Relaxed point defects in HfSc4As4SiO20 (Imma)

Each is one defect in a periodic cell, named by the atoms that it adds and removes. Nearby atoms may have rearranged, and its site needn't be the most stable one. Unless it was free, the lattice is the bulk crystal's, which may come from another functional.

One O vacancy (As16Hf4O79Sc16Si4), relaxed in r2SCAN:
119
Lattice="-6.6824 -6.6911 0 6.6824 -6.6911 0 10.0235 10.0367 15.2681" pbc="T T T"
O -4.576 -8.358 0.315
O -2.047 -8.355 0.311
O 2.104 -8.368 0.314
O 4.634 -8.37 0.31
Hf 0.028 -8.414 0.782
Si -3.304 -5.017 0.777
Si 3.391 -5.017 0.755
Hf 0.028 -1.621 0.78
O 0.011 -10.479 1.145
O 6.694 -6.247 1.145
O 0.055 -6.263 1.161
O 0.053 -3.771 1.161
O 3.414 -6.25 1.817
O 3.415 -3.785 1.817
O -3.319 -6.241 1.857
O -3.318 -3.793 1.858
Sc 3.375 -8.348 2.182
Sc 3.375 -1.686 2.181
As 0.108 -5.017 2.314
As 7.068 -5.017 2.388
O -1.191 -8.356 2.668
O 1.25 -8.388 2.665
O -1.192 -1.674 2.667
O 1.25 -1.651 2.665
O -1.157 -5.019 3.405
O 1.349 -5.015 3.41
O 5.683 -5.018 3.427
Sc 3.518 -5.018 3.615
Sc -3.196 -5.017 3.665
As 0.029 -1.657 3.841
As 6.711 -1.686 3.842
O 3.354 -9.62 4.207
O 3.388 -7.101 4.192
O 3.396 -2.934 4.191
O 3.347 -0.414 4.207
O 6.762 -2.954 4.93
O 0.014 -2.92 4.934
O 0.085 -0.389 4.93
O 6.702 -0.422 4.934
As 3.37 -8.352 5.31
As 3.37 -1.682 5.309
Sc 0.021 -5.017 5.395
Sc 6.593 -5.018 5.474
O 2.046 1.678 5.615
O 4.587 1.671 5.711
O 2.047 -5.012 5.797
O 4.572 -5.022 5.753
O 4.624 -8.345 6.445
O 2.116 -1.708 6.445
O 4.624 -1.682 6.444
O 8.798 -1.642 6.446
As 3.286 1.674 6.776
As 3.314 -5.017 6.87
Sc 0.028 -1.682 6.92
Sc 6.711 -1.661 6.92
O 6.682 -6.265 7.319
O -0.019 -3.767 7.297
O 6.673 -3.769 7.319
O 6.671 0.423 7.296
O 3.283 0.424 7.915
O 3.291 2.924 7.916
O 3.365 -3.764 7.997
O 10.038 0.421 7.998
Sc 3.356 -1.67 8.363
Sc 10.04 -1.674 8.369
As 6.674 1.674 8.432
As 6.68 -5.017 8.463
O 1.265 -1.68 8.825
O 5.443 -1.658 8.832
O 7.947 -1.671 8.826
O 5.445 5.014 8.83
O 7.953 -5.011 9.544
O 5.398 1.669 9.51
O 7.945 1.677 9.522
O 5.418 -5.022 9.554
Sc 3.341 1.677 9.87
Sc 10.025 1.671 9.907
As 6.697 -1.667 9.97
As 6.697 5.015 9.97
O 10.047 -2.935 10.341
O 3.351 -0.407 10.339
O 3.356 -2.926 10.36
O 10.042 -0.418 10.362
O 6.695 -2.926 11.078
O 6.704 -0.409 11.078
O 6.697 3.757 11.078
O 6.705 6.274 11.078
As 3.358 -1.661 11.449
As 10.05 -1.682 11.458
Sc 6.697 1.675 11.628
Sc 13.381 1.673 11.631
O 2.111 1.67 11.882
O 4.607 1.669 11.878
O 8.792 1.681 11.88
O 11.287 1.675 11.887
O 8.827 -1.686 12.626
O 11.268 -1.681 12.637
O 8.826 5.029 12.635
O 11.262 5.034 12.628
As 3.362 1.67 12.971
As 10.039 1.678 12.976
Sc 6.713 -1.671 13.097
Sc 6.699 5.019 13.108
O 6.706 0.441 13.467
O 13.388 0.433 13.469
O 6.709 2.915 13.47
O 13.384 2.907 13.467
O 10.039 0.434 14.13
O 3.364 2.911 14.13
O 10.046 2.912 14.142
O 10.05 7.13 14.143
Si 6.71 1.677 14.524
Si 13.39 1.671 14.524
Hf 10.058 5.022 14.524
Hf 10.037 -1.674 14.568
O 7.967 -1.672 14.947
O 5.456 5.02 14.998
O 7.992 5.02 15.007
O 12.127 5.02 14.994
